Relaxed surfaces of CdSr2S3 (P-3m1)

Miller indices refer to the conventional cell with roughly a = 4.2 Å, c = 10.0 Å. A slab's termination, or an adsorbate's site, needn't be the most stable one. Unless it was free, the lattice is the bulk crystal's, which may come from another functional.

A (01-12) slab (5 Cd, 15 S and 10 Sr atoms), relaxed in r2SCAN:
30
Lattice="4.1558 0 0 0 12.3064 0 0 0 27.3277" pbc="T T F"
S 0 4.025 7.714
Sr 2.078 6.189 7.729
S 0 8.389 7.716
Sr 2.078 1.869 7.856
S 0 12.055 7.958
Cd 2.078 10.212 8.109
Cd 0 0.033 10.691
Sr 0 3.992 10.737
S 2.078 6.146 10.676
Sr 0 8.301 10.682
S 2.078 10.431 10.737
S 2.078 1.875 10.809
S 0 0.251 13.577
Cd 2.078 2.105 13.664
Sr 2.078 6.097 13.67
S 0 8.258 13.664
Sr 2.078 10.42 13.658
S 0 3.959 13.75
S 2.078 2.335 16.519
Sr 0 0.218 16.591
Cd 0 4.178 16.636
S 2.078 6.086 16.591
Sr 0 8.216 16.645
S 2.078 10.371 16.651
Cd 2.078 6.304 19.218
S 0 4.462 19.369
Sr 2.078 2.341 19.472
S 0 0.185 19.614
S 0 8.128 19.611
Sr 2.078 10.328 19.598

A (01-13) slab (10 Cd, 30 S and 20 Sr atoms), relaxed in r2SCAN:
60
Lattice="8.3117 0 0 -2.0779 14.7042 0 0 0 27.6159" pbc="T T F"
S -0.046 12.652 7.937
S 4.202 12.656 7.936
Cd 6.235 13.993 8.214
Sr 6.231 10.555 8.355
Sr 2.081 10.699 8.36
S 0.023 8.519 8.805
S 4.132 8.515 8.805
Sr 2.064 6.499 9.399
Sr 6.248 6.501 9.403
S -0.003 4.423 9.973
S 4.158 4.534 9.955
S 0.003 0.838 10.275
S 4.157 0.98 10.523
Cd 2.165 2.789 10.479
Cd 6.146 2.794 10.482
Sr 0.087 13.448 10.793
Sr 4.071 13.449 10.793
S 6.234 11.328 11.238
S 2.079 11.308 11.288
Sr -0.003 9.216 11.712
Sr 4.159 9.21 11.707
S 2.073 7.138 12.291
S 6.238 7.143 12.295
Cd 0.006 5.309 12.591
Cd 4.149 5.346 12.599
S 2.063 3.442 13.018
S 6.249 3.447 13.021
Sr -0.001 1.335 13.364
Sr 4.157 1.358 13.458
S 0 13.959 13.808
S 4.156 13.959 13.808
Sr 6.233 11.856 14.158
Sr 2.079 11.879 14.252
S 0.015 9.772 14.598
S 4.141 9.766 14.595
Cd 2.072 7.905 15.025
Cd 6.24 7.868 15.017
S 0.005 6.075 15.324
S 4.152 6.071 15.321
Sr 2.081 3.998 15.903
Sr 6.231 4.004 15.908
S -0.001 1.906 16.328
S 4.156 1.886 16.378
Sr -0.087 14.471 16.823
Sr 4.241 14.469 16.823
Cd -0.087 10.425 17.137
Cd 4.243 10.42 17.134
S 6.233 12.233 17.093
S 2.075 12.376 17.341
S 2.081 8.79 17.643
S 6.232 8.68 17.66
Sr 0.014 6.715 18.216
Sr 4.141 6.712 18.213
S 2.055 4.694 18.811
S 6.258 4.699 18.811
Sr -0.003 2.515 19.256
Sr 4.159 2.659 19.261
Cd 2.076 13.925 19.402
S 2.124 0.562 19.679
S 6.187 0.558 19.68

A (01-11) slab (10 Cd, 30 S and 20 Sr atoms), relaxed in r2SCAN:
60
Lattice="8.3117 0 0 -2.0779 10.6108 0 0 0 32.3285" pbc="T T F"
S 2.085 1.905 8.395
S 6.223 1.892 8.396
Cd 0.002 0.691 8.526
Sr 4.163 3.839 8.845
Sr -0.011 3.971 8.855
S 2.097 5.911 9.317
S 6.215 5.949 9.31
Sr 0.059 7.924 9.924
Sr 4.104 7.919 9.928
S 6.24 9.819 10.484
S 2.078 9.996 10.543
Cd 2.256 1.263 11.054
Cd 6.059 1.264 11.063
S -0.004 2.963 11.675
S 4.158 3.062 11.712
Sr 2.06 5.046 12.232
Sr 6.249 5.067 12.211
S 0 7.131 12.765
S 4.156 7.125 12.767
Sr 2.081 9.214 13.33
Sr 6.231 9.224 13.326
S 2.083 0.688 13.828
S 6.229 0.691 13.834
Cd 0.006 2.442 14.419
Cd 4.149 2.445 14.513
S 2.077 4.209 15.097
S 6.234 4.214 15.084
Sr 0.001 6.262 15.636
Sr 4.154 6.263 15.629
S 6.235 8.362 16.149
S 2.077 8.352 16.179
Sr -0.001 10.453 16.692
Sr 4.158 10.452 16.699
S 0.001 1.895 17.232
S 4.156 1.89 17.245
Cd 6.241 3.658 17.816
Cd 2.072 3.662 17.909
S -0.005 5.416 18.5
S 4.161 5.413 18.495
Sr 2.081 7.491 19.002
Sr 6.23 7.5 18.999
S 0 9.584 19.564
S 4.156 9.589 19.562
Sr 4.14 1.037 20.117
Sr 0.018 1.057 20.097
S 6.232 3.042 20.617
S 2.082 3.141 20.653
Cd -0.178 4.841 21.274
Cd 4.331 4.84 21.266
S 6.233 6.718 21.786
S 2.072 6.895 21.844
Sr -0.059 8.791 22.405
Sr 4.208 8.796 22.4
S -0.019 0.193 23.012
S 4.175 0.155 23.018
Sr 2.089 2.133 23.473
Sr 6.227 2.265 23.484
Cd 2.076 5.413 23.803
S -0.007 4.199 23.934
S 4.166 4.212 23.933
